Relaxed structures from a DFT study of interstitial H in amorphous In-Ga oxide (In:Ga = 1:2)

They can include metastable forms and reference structures, such as a clean host or a free molecule. Learned potentials proposed many of the starting structures, and made any amorphous part.

A periodic cell (Ga48HIn24O108, charge -1), relaxed in r2SCAN:
181
Lattice="13.0232 0 0 0 13.0232 0 0 0 13.0232" pbc="T T T"
In 12.733 0.441 0.002
O 1.612 4.682 -0.001
In 10.18 5.241 0.013
O 2.29 10.46 0.052
O 0.482 7.197 0.186
Ga 11.332 10.63 0.447
Ga 9.289 8.156 0.522
O 9.604 10.021 0.499
O 9.307 3.387 0.569
O 2.946 1.131 0.675
O 0.503 2.257 0.678
O 12.007 4.407 0.742
O 8.476 6.383 0.653
Ga 2.685 12.276 0.665
Ga 7.484 3.477 1.003
O 9.015 12.49 1.045
In 2.222 8.438 1.087
In 3.518 4.799 1.198
O 11.093 1.339 1.326
Ga 0.462 5.681 1.275
O 6.76 1.797 1.357
O 6.882 9.551 1.453
In 5.093 10.676 1.471
O 0.949 12.675 1.554
In 5.853 7.623 1.672
Ga 8.17 10.906 1.706
O 5.191 5.649 2.01
O 4.171 8.81 2.047
O 6.587 12.182 1.971
Ga 1.677 1.669 2.096
Ga 11.934 2.963 2.054
O 2.15 6.241 2.115
O 11.664 10.981 2.187
O 3.502 11.722 2.213
O 9.459 8.326 2.436
O 2.669 3.458 2.633
O 7.679 4.136 2.74
O 1.668 9.338 2.841
In 10.123 12.985 2.751
Ga 6.774 0.778 2.993
O 12.84 5.238 3.022
In 0.613 11.173 3.048
O 0.197 2.257 3.161
O 9.968 5.665 3.164
O 6.952 7.01 3.314
O 2.663 1.021 3.527
O 10.705 2.965 3.531
Ga 6.199 5.075 3.457
Ga 8.761 7.036 3.494
O 8.976 11.023 3.458
In 10.689 9.585 3.552
O 8.462 0.827 3.768
Ga 3.872 2.361 3.764
Ga 9.24 4.025 3.783
O 5.164 0.777 3.927
In 1.709 5.061 3.942
O 5.132 3.633 3.988
Ga 11.559 6.138 4.002
O 11.925 7.909 3.992
Ga 3.282 9.209 3.988
Ga 3.537 12.403 3.952
O 4.446 10.685 4.344
O 11.435 12.993 4.374
O 1.856 11.761 4.535
O 12.431 10.326 4.633
In 12.226 1.963 4.947
O 4.377 7.918 4.895
Ga 0.234 8.594 5.201
O 6.176 5.499 5.294
O 8.673 7.25 5.332
O 3.111 5.2 5.408
O 2.03 8.97 5.41
O 8.737 4.338 5.506
O 0.856 6.631 5.452
In 6.401 7.559 5.465
O 7.005 2.165 5.618
O 0.528 3.888 5.582
In 8.208 11.029 5.579
O 3.561 2.526 5.71
Ga 4.725 4.39 5.743
O 10.101 9.946 5.655
Ga 11.359 11.62 5.671
In 8.869 1.302 5.848
O 11.173 5.673 5.802
O 6.689 9.629 5.9
Ga 5.059 10.965 6.057
In 5.256 1.181 6.178
O 0.802 1.333 6.168
O 6.455 12.276 6.24
O 3.796 12.534 6.159
In 2.931 7.18 6.274
O 10.755 2.056 6.444
Ga 1.85 2.801 6.403
Ga 12.884 5.409 6.449
In 1.681 12.522 6.424
Ga 9.354 5.956 6.527
O 9.621 12.404 6.462
Ga 7.442 3.632 6.83
O 12.767 11.713 6.846
O 12.393 8.466 6.948
Ga 10.603 8.909 7.113
O 5.544 3.693 7.272
H 8.382 2.436 7.548
O 4.168 6.065 7.624
O 6.596 7.573 7.657
O 4.872 10.058 7.738
O 9.737 7.46 7.833
O 8.449 4.994 7.901
O 7.861 10.936 7.918
Ga 6.704 9.414 7.974
O 2.135 3.31 8.117
O 2.281 8.323 8.063
O 5.624 0.917 8.204
Ga 11.014 1.854 8.239
O 0.169 5.685 8.213
O 10.57 10.327 8.312
Ga 6.678 12.389 8.306
In 0.373 7.757 8.612
Ga 9.493 11.905 8.588
Ga 12.653 12.1 8.61
O 1.279 12.943 8.653
O 11.114 0.069 8.805
In 3.935 4.245 8.778
Ga 5.467 6.672 8.794
O 12.328 3.023 8.882
Ga 3.573 9.305 8.864
O 8.227 0.246 8.985
Ga 0.855 4.176 9.251
O 9.816 2.585 9.496
Ga 8.595 4.591 9.704
O 7.342 9.159 9.726
O 12.839 10.627 9.729
In 8.974 7.83 9.811
O 4.598 8.026 9.771
O 5.661 11.975 9.872
Ga 5.119 0.934 9.952
O 2.34 5.097 9.967
O 5.341 5.325 10.045
O 7.36 3.303 10.097
Ga 11.101 10.123 10.126
Ga 8.184 1.636 10.23
O 4.519 2.754 10.213
O 3.026 10.443 10.22
Ga 1.716 0.617 10.261
Ga 11.288 3.526 10.387
O 7.867 6.194 10.396
O 10.948 8.32 10.397
O 9.687 11.228 10.496
O 0.583 7.833 10.65
O 3.504 0.348 10.726
O 12.86 4.604 10.908
O 10.058 4.811 10.918
O 1.46 2.344 10.975
Ga 4.447 11.333 11.095
Ga 5.809 3.86 11.165
O 6.427 1.254 11.268
In 1.176 10.483 11.336
In 1.724 6.235 11.508
Ga 7.194 9.813 11.462
Ga 4.642 8.06 11.598
O 1.001 12.599 11.614
O 9.025 0.953 11.797
O 11.642 2.324 11.82
O 5.341 9.759 11.845
Ga 12.175 7.906 11.923
In 3.314 2.233 11.995
O 8.234 8.345 11.967
Ga 9.344 12.118 12.131
Ga 7.367 6.319 12.18
O 7.565 11.454 12.2
Ga 0.339 3.403 12.263
O 12.425 9.704 12.344
O 3.084 7.56 12.387
O 6.978 4.449 12.537
O 11.229 12.173 12.475
O 4.426 3.802 12.638
O 5.793 7.109 12.645
O 4.615 12.075 12.819
Ga 10.13 1.933 12.86
In 6.543 0.144 13.002
O 10.841 7.227 12.976

A periodic cell (Ga48HIn24O108, charge -1), relaxed in HSE06:
181
Lattice="13.0232 0 0 0 13.0232 0 0 0 13.0232" pbc="T T T"
In 12.74 0.441 0.025
O 1.597 4.698 -0.001
O 2.262 10.488 0.046
O 0.498 7.226 0.198
Ga 11.343 10.607 0.437
O 9.305 3.392 0.541
Ga 9.313 8.14 0.521
O 9.615 10.007 0.501
O 8.512 6.366 0.634
O 2.929 1.126 0.662
O 0.499 2.256 0.68
Ga 2.69 12.276 0.69
O 12.004 4.414 0.761
Ga 7.493 3.476 0.997
In 2.236 8.454 1.07
O 9.032 12.467 1.063
In 3.512 4.789 1.209
O 11.081 1.348 1.336
O 6.772 1.791 1.34
Ga 0.465 5.701 1.277
O 6.881 9.563 1.464
In 5.111 10.689 1.488
O 0.95 12.668 1.566
In 5.843 7.631 1.668
Ga 8.19 10.889 1.718
O 5.175 5.661 2.007
O 4.182 8.823 2.015
O 6.598 12.19 1.96
Ga 1.675 1.676 2.1
Ga 11.921 2.967 2.056
O 2.156 6.226 2.115
O 11.724 10.868 2.17
O 3.53 11.733 2.22
O 9.466 8.323 2.439
O 2.671 3.455 2.638
O 7.676 4.141 2.732
O 1.703 9.349 2.823
In 10.085 13.02 2.763
Ga 6.765 0.782 2.977
O 12.845 5.276 3.028
In 0.615 11.15 3.053
O 0.187 2.265 3.157
O 9.957 5.675 3.195
O 6.948 7.022 3.294
Ga 6.19 5.082 3.439
O 2.674 1.025 3.518
O 10.698 2.979 3.533
Ga 8.75 7.046 3.498
O 8.988 11.024 3.467
In 10.696 9.581 3.556
O 8.443 0.854 3.769
Ga 3.875 2.363 3.773
Ga 9.231 4.035 3.79
O 5.169 0.781 3.929
In 1.705 5.069 3.939
O 5.14 3.63 3.981
Ga 11.552 6.142 4.013
O 11.91 7.911 4.031
Ga 3.269 9.215 3.998
Ga 3.529 12.405 3.962
O 11.423 12.989 4.348
O 4.43 10.685 4.359
O 1.845 11.771 4.529
O 12.425 10.328 4.644
In 12.227 1.95 4.937
O 4.368 7.937 4.905
Ga 0.215 8.593 5.232
O 6.148 5.526 5.262
O 8.646 7.239 5.333
O 3.119 5.207 5.382
O 2.011 8.955 5.4
O 8.716 4.336 5.511
O 0.854 6.626 5.477
In 6.391 7.568 5.46
O 0.54 3.889 5.575
In 8.213 11.013 5.596
O 6.999 2.144 5.664
O 3.572 2.528 5.714
Ga 4.73 4.393 5.729
O 10.102 9.941 5.663
Ga 11.347 11.625 5.66
O 11.167 5.665 5.809
In 8.864 1.298 5.853
O 6.692 9.63 5.904
O 0.815 1.345 6.143
Ga 5.057 10.96 6.064
O 3.782 12.537 6.147
In 5.25 1.158 6.176
In 2.925 7.176 6.262
O 6.444 12.261 6.255
O 10.759 2.035 6.429
Ga 1.857 2.809 6.4
Ga 12.879 5.393 6.445
O 9.605 12.403 6.429
In 1.668 12.535 6.411
Ga 9.344 5.956 6.529
Ga 7.443 3.624 6.846
O 12.758 11.743 6.831
O 12.392 8.465 6.979
Ga 10.605 8.916 7.129
O 5.553 3.741 7.271
H 8.414 2.43 7.552
O 4.123 6.066 7.633
O 6.561 7.581 7.652
O 4.87 10.06 7.743
O 9.72 7.47 7.828
O 8.463 4.981 7.91
O 7.858 10.938 7.927
Ga 6.7 9.414 7.984
O 2.138 3.315 8.115
O 2.283 8.331 8.056
O 5.615 0.919 8.201
Ga 11.005 1.85 8.229
O 0.167 5.662 8.205
O 10.571 10.333 8.325
Ga 6.676 12.394 8.306
In 0.4 7.717 8.598
Ga 9.491 11.895 8.622
Ga 12.65 12.104 8.597
O 1.271 12.955 8.644
O 11.107 0.064 8.781
In 3.93 4.246 8.783
Ga 5.431 6.677 8.777
O 12.327 3.002 8.88
Ga 3.567 9.31 8.868
O 8.224 0.237 8.996
Ga 0.854 4.171 9.254
O 9.82 2.566 9.501
Ga 8.602 4.583 9.713
O 7.366 9.157 9.727
O 12.85 10.638 9.716
In 8.977 7.821 9.81
O 4.591 8.03 9.772
Ga 5.116 0.934 9.95
O 5.641 11.981 9.859
O 2.336 5.094 9.972
O 5.346 5.328 10.027
O 7.375 3.299 10.129
Ga 11.125 10.117 10.137
Ga 1.71 0.639 10.248
Ga 8.186 1.625 10.243
O 4.533 2.761 10.218
O 3.027 10.445 10.231
Ga 11.297 3.5 10.385
O 7.899 6.188 10.416
O 10.93 8.322 10.395
O 9.726 11.24 10.512
O 0.555 7.754 10.629
O 3.495 0.369 10.724
O 12.859 4.578 10.903
O 10.073 4.789 10.911
O 1.476 2.355 10.98
Ga 4.461 11.322 11.097
Ga 5.804 3.877 11.164
O 6.431 1.228 11.262
In 1.171 10.547 11.328
In 1.738 6.231 11.513
Ga 7.212 9.803 11.47
Ga 4.651 8.062 11.597
O 0.958 12.634 11.585
O 9.031 0.945 11.811
O 11.646 2.32 11.83
O 5.359 9.755 11.822
Ga 12.183 7.901 11.906
In 3.32 2.224 11.993
O 8.238 8.338 11.981
Ga 9.36 12.115 12.147
Ga 7.376 6.32 12.189
O 7.582 11.451 12.194
Ga 0.348 3.401 12.265
O 12.405 9.716 12.269
O 3.084 7.575 12.372
O 11.236 12.179 12.522
O 4.395 3.807 12.636
O 6.95 4.458 12.552
O 5.807 7.123 12.646
O 4.628 12.061 12.818
Ga 10.136 1.934 12.86
In 6.548 0.129 12.993
In 10.2 5.232 13.007
O 10.862 7.217 12.965

A periodic cell (Ga48HIn24O108, charge -1), relaxed in r2SCAN:
181
Lattice="13.0232 0 0 0 13.0232 0 0 0 13.0232" pbc="T T T"
O 2.22 10.35 0.019
O 0.42 7.221 0.129
In 10.146 5.223 0.27
O 2.811 0.969 0.395
Ga 11.33 10.598 0.41
Ga 9.251 8.167 0.535
O 9.582 10.037 0.517
Ga 2.699 12.146 0.548
O 0.528 2.248 0.659
O 8.41 6.385 0.735
O 12.034 4.37 0.752
O 9.269 3.294 0.859
Ga 7.35 3.374 0.932
O 8.907 12.532 1.009
In 3.465 4.857 1.132
In 2.246 8.409 1.14
Ga 0.412 5.712 1.242
O 11.148 1.275 1.269
In 5.129 10.563 1.297
O 6.602 1.725 1.352
O 6.928 9.475 1.453
O 0.966 12.636 1.508
In 5.868 7.533 1.716
Ga 8.173 10.879 1.699
O 6.516 12.11 1.943
Ga 1.679 1.413 1.974
Ga 12.143 2.834 1.977
O 2.101 6.362 2.034
O 5.084 5.601 2.131
O 4.226 8.775 2.072
O 11.845 10.75 2.105
O 3.534 11.595 2.119
O 9.459 8.298 2.445
O 7.554 4.141 2.594
In 10.018 0.051 2.704
O 2.603 3.729 2.701
O 3.204 1.126 2.931
O 1.764 9.36 2.902
Ga 6.633 0.681 2.985
O 12.816 5.345 3.007
O 9.973 5.588 3.019
In 0.713 11.189 3.07
O 0.369 2.123 3.164
Ga 9.29 3.833 3.28
O 10.871 2.915 3.366
O 6.922 6.882 3.363
Ga 8.751 6.953 3.431
O 9.03 11.081 3.391
Ga 6.136 4.941 3.495
In 10.728 9.597 3.515
O 8.318 0.88 3.73
Ga 3.69 12.491 3.748
Ga 3.631 2.642 3.798
In 1.666 5.242 3.931
Ga 11.482 6.154 4.002
O 11.907 7.923 4.027
Ga 3.383 9.242 4.028
O 11.442 0.025 4.221
O 5.28 0.581 4.244
O 5.159 3.511 4.252
O 1.937 12.219 4.401
O 4.396 10.788 4.486
O 12.526 10.37 4.591
In 12.189 2.015 4.887
O 8.703 3.483 4.939
O 4.482 7.93 4.934
Ga 0.282 8.655 5.174
O 3.151 5.283 5.319
O 8.724 7.124 5.252
O 6.366 5.346 5.415
O 2.096 9.046 5.439
O 3.072 2.159 5.505
O 0.457 4.002 5.529
O 0.889 6.719 5.463
In 6.534 7.55 5.468
O 10.185 10.137 5.587
In 8.22 11.14 5.591
Ga 11.351 11.749 5.565
In 8.935 1.495 5.69
O 11.131 5.739 5.815
Ga 4.715 4.586 5.946
O 6.932 9.562 5.941
Ga 4.913 11.117 6.228
In 4.935 1.299 6.337
O 0.524 1.403 6.337
Ga 7.885 4.369 6.34
In 2.968 7.224 6.272
O 9.603 12.586 6.277
Ga 1.642 2.847 6.419
Ga 12.849 5.516 6.444
O 6.415 12.269 6.35
In 1.65 12.686 6.403
O 10.763 2.175 6.458
O 3.719 12.537 6.648
O 12.765 11.773 6.732
O 7.389 2.495 6.761
Ga 9.472 6.205 6.849
O 12.428 8.553 6.922
Ga 10.708 9.192 7.08
O 4.838 3.286 7.192
O 4.316 5.955 7.498
H 6.991 2.247 7.62
O 6.673 7.477 7.65
O 9.512 7.972 7.628
O 4.995 9.954 7.726
Ga 6.917 9.365 7.897
O 8.014 10.987 7.938
O 1.972 3.405 8.093
O 2.364 8.242 8.083
O 5.799 1.014 8.239
Ga 11.091 1.876 8.218
O 0.155 5.83 8.197
O 10.775 10.544 8.332
Ga 6.769 12.409 8.272
Ga 12.604 11.997 8.524
In 0.377 7.912 8.622
O 1.206 12.915 8.636
O 9.742 5.654 8.718
Ga 9.549 11.947 8.728
O 11.154 0.108 8.816
In 3.799 4.192 8.811
Ga 5.535 6.603 8.783
Ga 3.685 9.237 8.836
O 12.303 3.095 8.917
O 8.288 0.293 9.005
Ga 0.743 4.306 9.218
O 9.814 2.621 9.434
O 12.947 10.479 9.594
In 9.072 7.598 9.682
O 7.489 9.08 9.661
Ga 8.73 4.588 9.828
O 4.646 7.926 9.77
O 5.719 11.978 9.811
Ga 5.154 0.905 9.938
O 7.377 3.332 9.944
O 2.279 5.127 9.968
O 5.274 5.246 9.983
Ga 1.707 0.543 10.236
Ga 8.225 1.685 10.229
O 4.522 2.718 10.213
O 11.022 8.229 10.24
Ga 11.197 10.079 10.212
O 3.101 10.358 10.186
Ga 11.254 3.54 10.423
O 7.771 6.131 10.426
O 9.756 11.194 10.539
O 3.518 0.287 10.62
O 0.661 7.937 10.662
O 12.804 4.655 10.92
O 1.444 2.284 10.976
Ga 4.506 11.291 10.996
Ga 5.841 3.835 11.089
In 1.212 10.331 11.238
O 6.452 1.284 11.271
O 9.921 4.477 11.327
Ga 7.286 9.761 11.367
In 1.723 6.288 11.508
O 0.985 12.466 11.547
Ga 4.683 8.007 11.601
O 9.062 1.012 11.8
O 11.687 2.278 11.811
O 5.417 9.704 11.79
In 3.332 2.225 11.929
Ga 12.122 7.853 11.86
O 8.234 8.281 11.976
O 12.219 9.725 12.084
O 7.578 11.432 12.115
Ga 9.345 12.15 12.133
Ga 0.361 3.4 12.21
Ga 7.382 6.316 12.203
O 3.115 7.549 12.409
O 7.003 4.377 12.472
O 11.201 12.178 12.521
O 4.414 3.8 12.635
O 5.766 7.017 12.693
O 4.626 11.993 12.73
In 12.758 0.425 12.902
Ga 10.157 2.007 12.878
O 10.778 7.211 12.942
In 6.552 0.095 12.97
O 1.586 4.708 12.995

A periodic cell (Ga48HIn24O108, charge -1), relaxed in HSE06:
181
Lattice="13.0232 0 0 0 13.0232 0 0 0 13.0232" pbc="T T T"
O 2.211 10.371 0.007
O 0.433 7.226 0.118
In 10.164 5.214 0.238
O 2.803 0.958 0.395
Ga 11.351 10.565 0.411
Ga 9.277 8.152 0.538
O 9.598 10.026 0.519
Ga 2.709 12.143 0.562
O 0.522 2.236 0.656
O 8.449 6.364 0.729
O 9.269 3.299 0.828
O 12.034 4.373 0.768
Ga 7.362 3.373 0.93
O 8.909 12.516 1.021
In 3.459 4.852 1.143
In 2.256 8.413 1.125
Ga 0.417 5.724 1.234
O 11.131 1.278 1.276
O 6.611 1.722 1.341
In 5.144 10.585 1.333
O 6.92 9.492 1.479
O 0.961 12.626 1.515
In 5.854 7.542 1.722
Ga 8.193 10.862 1.707
O 6.523 12.124 1.945
Ga 1.66 1.394 1.977
Ga 12.127 2.83 1.968
O 2.11 6.368 2.017
O 4.234 8.791 2.05
O 5.079 5.609 2.124
O 11.915 10.622 2.087
O 3.553 11.615 2.128
O 9.468 8.3 2.447
O 7.558 4.14 2.593
In 9.982 0.074 2.714
O 2.593 3.751 2.711
O 3.182 1.139 2.94
O 1.804 9.376 2.88
Ga 6.618 0.691 2.982
O 12.824 5.397 3.005
O 9.966 5.601 3.054
In 0.719 11.166 3.072
O 0.352 2.125 3.153
Ga 9.291 3.855 3.299
O 10.864 2.925 3.362
O 6.917 6.888 3.352
Ga 8.744 6.968 3.433
O 9.053 11.078 3.388
Ga 6.135 4.947 3.483
In 10.738 9.596 3.519
O 8.3 0.894 3.727
Ga 3.617 2.657 3.794
Ga 3.679 12.506 3.759
In 1.662 5.263 3.926
Ga 11.481 6.167 4.009
Ga 3.383 9.255 4.031
O 11.894 7.933 4.069
O 11.433 0.018 4.193
O 5.267 0.593 4.249
O 5.147 3.525 4.233
O 1.928 12.214 4.399
O 4.379 10.801 4.504
O 12.53 10.377 4.598
In 12.178 1.996 4.868
O 8.691 3.474 4.94
O 4.493 7.958 4.941
O 8.706 7.136 5.248
Ga 0.27 8.658 5.2
O 3.168 5.321 5.279
O 6.354 5.351 5.404
O 2.087 9.03 5.421
O 3.075 2.189 5.505
O 0.469 4.005 5.52
O 0.888 6.717 5.481
In 6.539 7.554 5.47
O 10.195 10.139 5.595
In 8.223 11.125 5.612
Ga 11.336 11.756 5.551
In 8.92 1.502 5.684
O 11.134 5.737 5.815
Ga 4.704 4.588 5.927
O 6.957 9.552 5.958
Ga 4.893 11.135 6.242
O 9.579 12.594 6.209
In 4.9 1.304 6.346
O 0.53 1.401 6.297
Ga 7.88 4.376 6.332
In 2.978 7.232 6.252
O 10.762 2.146 6.443
Ga 1.632 2.847 6.416
Ga 12.848 5.502 6.435
O 6.404 12.254 6.361
In 1.625 12.68 6.394
O 3.692 12.551 6.644
O 12.742 11.793 6.73
O 7.413 2.511 6.782
Ga 9.469 6.201 6.841
O 12.443 8.564 6.952
Ga 10.717 9.195 7.09
O 4.83 3.293 7.179
O 4.29 5.948 7.488
H 6.983 2.248 7.617
O 9.537 7.956 7.622
O 6.648 7.487 7.651
O 4.99 9.964 7.731
Ga 6.914 9.369 7.906
O 8.013 10.996 7.951
O 1.976 3.396 8.091
O 2.38 8.249 8.061
O 5.79 1.02 8.23
Ga 11.074 1.87 8.208
O 0.153 5.798 8.187
O 10.763 10.538 8.346
Ga 6.767 12.419 8.268
Ga 12.595 12.007 8.524
In 0.418 7.855 8.598
O 1.192 12.932 8.63
O 9.718 5.646 8.716
O 11.134 0.1 8.797
In 3.798 4.181 8.811
Ga 5.499 6.608 8.761
Ga 3.684 9.243 8.842
Ga 9.539 11.932 8.78
O 12.305 3.066 8.912
O 8.282 0.288 9.016
Ga 0.745 4.288 9.22
O 9.817 2.605 9.439
O 12.942 10.508 9.607
In 9.076 7.578 9.662
O 7.523 9.077 9.662
Ga 8.738 4.586 9.85
O 4.633 7.922 9.769
O 5.698 11.989 9.794
Ga 5.158 0.907 9.938
O 7.394 3.327 9.983
O 2.277 5.128 9.96
O 5.288 5.239 9.95
Ga 1.706 0.563 10.225
Ga 8.227 1.673 10.243
O 4.538 2.724 10.225
Ga 11.206 10.068 10.212
O 3.102 10.365 10.191
O 10.982 8.236 10.27
Ga 11.267 3.504 10.422
O 7.802 6.129 10.463
O 3.514 0.311 10.621
O 0.629 7.877 10.629
O 9.786 11.202 10.564
O 12.808 4.619 10.912
O 1.467 2.294 10.981
Ga 4.525 11.276 11
Ga 5.843 3.853 11.088
In 1.21 10.389 11.234
O 6.459 1.254 11.272
O 9.949 4.461 11.318
Ga 7.303 9.749 11.373
In 1.732 6.284 11.505
O 0.957 12.5 11.527
Ga 4.688 8.011 11.601
O 9.071 0.996 11.806
O 11.693 2.262 11.821
Ga 12.128 7.85 11.846
O 5.434 9.698 11.752
In 3.344 2.209 11.936
O 8.216 8.277 12.016
O 12.24 9.72 12.066
O 7.591 11.425 12.113
Ga 0.379 3.391 12.21
Ga 7.387 6.329 12.226
Ga 9.358 12.139 12.158
O 3.108 7.567 12.387
O 6.972 4.387 12.491
O 4.38 3.802 12.638
O 11.209 12.166 12.573
O 5.769 7.033 12.704
O 4.642 11.975 12.734
In 12.755 0.42 12.914
Ga 10.158 2.002 12.875
O 10.801 7.201 12.943
In 6.565 0.081 12.97
O 1.578 4.718 12.992

A periodic cell (Ga48HIn24O108, charge -1), relaxed in r2SCAN:
181
Lattice="13.0232 0 0 0 13.0232 0 0 0 13.0232" pbc="T T T"
O 2.397 10.516 0.033
O 0.525 7.185 0.148
O 9.651 9.929 0.447
Ga 11.354 10.584 0.387
O 9.331 3.302 0.58
Ga 9.373 8.039 0.553
O 3.022 1.109 0.69
O 0.548 2.241 0.654
O 12.056 4.352 0.712
O 8.525 6.234 0.698
Ga 2.777 12.25 0.755
Ga 7.503 3.453 0.982
O 9.006 12.489 0.953
In 3.577 4.894 1.137
In 2.286 8.45 1.084
Ga 0.516 5.682 1.233
O 11.133 1.266 1.292
O 6.773 1.766 1.293
O 6.958 9.487 1.332
In 5.137 10.601 1.378
Ga 8.229 10.858 1.64
O 1.009 12.729 1.56
In 5.905 7.566 1.659
O 4.241 8.781 1.903
Ga 12.021 2.882 2
O 5.283 5.59 2.045
O 2.199 6.308 2.046
O 6.617 12.123 1.954
Ga 1.754 1.677 2.064
O 11.585 11.037 2.132
O 3.644 11.711 2.337
O 9.501 8.241 2.427
O 2.778 3.546 2.607
O 1.54 9.601 2.648
O 7.726 4.077 2.736
In 10.125 12.883 2.69
Ga 6.815 0.739 2.901
O 12.941 5.202 2.978
O 0.267 2.185 3.137
O 10.076 5.554 3.07
In 0.403 11.395 3.065
O 9.06 11 3.338
O 7.022 6.931 3.367
Ga 8.847 6.891 3.425
O 2.792 1.134 3.49
O 10.809 2.879 3.488
Ga 6.301 5.083 3.524
In 10.684 9.542 3.532
O 8.496 0.905 3.673
Ga 9.333 3.913 3.682
Ga 3.948 2.531 3.775
In 1.8 5.099 3.912
Ga 11.632 6.057 3.95
O 11.955 7.838 3.948
O 5.323 0.921 3.97
Ga 2.753 10.016 4.005
Ga 3.712 12.629 4.001
O 5.342 3.645 4.17
O 11.42 12.898 4.369
O 1.925 11.714 4.453
O 12.44 10.284 4.604
O 4.388 10.67 4.636
In 12.247 1.871 4.901
O 3.463 5.624 4.941
H 4.799 9.019 5.069
Ga 0.204 8.514 5.177
O 2.017 8.882 5.237
O 8.947 7.11 5.282
O 4.836 8.068 5.298
O 8.884 4.264 5.407
O 0.67 3.844 5.524
O 6.442 5.457 5.508
O 0.942 6.574 5.471
O 3.515 2.823 5.647
In 6.866 7.641 5.639
O 10.14 9.803 5.623
In 7.934 10.565 5.648
In 8.994 1.032 5.715
O 11.304 5.535 5.742
Ga 11.264 11.489 5.701
Ga 4.694 4.599 5.832
O 3.734 13.02 5.92
O 0.822 1.208 6.073
O 7.36 2.096 6.219
In 3.037 7.279 6.181
In 5.343 1.423 6.255
O 10.743 1.955 6.408
Ga 1.849 2.658 6.396
Ga 12.999 5.311 6.424
Ga 4.53 11.291 6.427
O 6.254 12.168 6.362
O 9.512 12.168 6.421
Ga 7.355 3.945 6.545
Ga 9.559 5.8 6.505
In 1.662 12.38 6.506
O 12.442 8.389 6.929
O 12.68 11.667 6.85
Ga 10.633 8.778 7.079
O 5.508 3.575 7.195
O 2.893 10.973 7.367
O 4.222 5.912 7.464
O 5.06 9.908 7.708
O 8.508 4.835 7.811
O 9.86 7.28 7.835
O 6.763 7.561 7.809
O 2.382 8.161 8.023
O 7.769 10.788 7.955
O 2.127 3.202 8.113
O 5.46 0.838 8.233
Ga 10.996 1.771 8.21
O 0.168 5.562 8.196
O 10.495 10.184 8.278
Ga 6.591 12.331 8.261
Ga 6.63 9.348 8.417
In 0.473 7.621 8.548
Ga 9.409 11.799 8.515
Ga 3.396 9.61 8.584
Ga 12.6 12.092 8.617
O 1.109 0.073 8.662
Ga 5.399 6.662 8.737
O 11.011 13.016 8.746
In 3.923 4.14 8.778
O 8.163 0.206 8.862
O 12.314 2.92 8.866
Ga 0.86 4.074 9.267
O 9.751 2.551 9.389
Ga 8.594 4.474 9.657
O 4.678 8.085 9.677
O 12.808 10.624 9.741
In 9.027 7.698 9.794
O 2.34 5.066 9.912
O 5.594 11.878 9.857
Ga 5.06 0.842 9.986
O 7.316 3.233 10.038
O 5.322 5.277 9.959
O 7.498 9.116 9.969
Ga 11.073 10.082 10.06
Ga 8.125 1.553 10.165
O 4.525 2.707 10.237
Ga 1.676 0.641 10.259
O 3.023 10.342 10.271
Ga 11.278 3.439 10.354
O 7.9 6.09 10.376
O 9.686 11.222 10.421
O 10.907 8.319 10.483
O 0.548 7.744 10.585
O 3.444 0.34 10.767
O 12.837 4.551 10.871
O 10.047 4.703 10.896
O 1.463 2.378 10.97
Ga 5.808 3.852 11.132
Ga 4.455 11.203 11.133
O 6.442 1.145 11.218
In 1.193 10.514 11.347
In 1.75 6.221 11.464
Ga 4.66 7.984 11.503
O 0.951 12.605 11.583
O 9.037 0.911 11.713
Ga 7.232 9.653 11.725
O 11.635 2.262 11.803
Ga 12.206 7.875 11.915
O 5.354 9.671 11.919
In 3.311 2.23 12.006
O 8.255 8.15 12.086
Ga 9.364 12.082 12.05
Ga 7.417 6.268 12.19
O 7.598 11.376 12.2
Ga 0.331 3.41 12.26
O 3.104 7.534 12.335
O 12.543 9.646 12.408
O 11.244 12.124 12.42
O 7.006 4.386 12.495
O 4.426 3.827 12.602
O 5.793 7.014 12.607
Ga 10.121 1.849 12.839
O 4.669 12.044 12.821
In 6.604 0.086 12.972
In 12.742 0.42 13.004
O 1.637 4.674 12.991
In 10.217 5.144 13.009
O 10.903 7.125 12.977
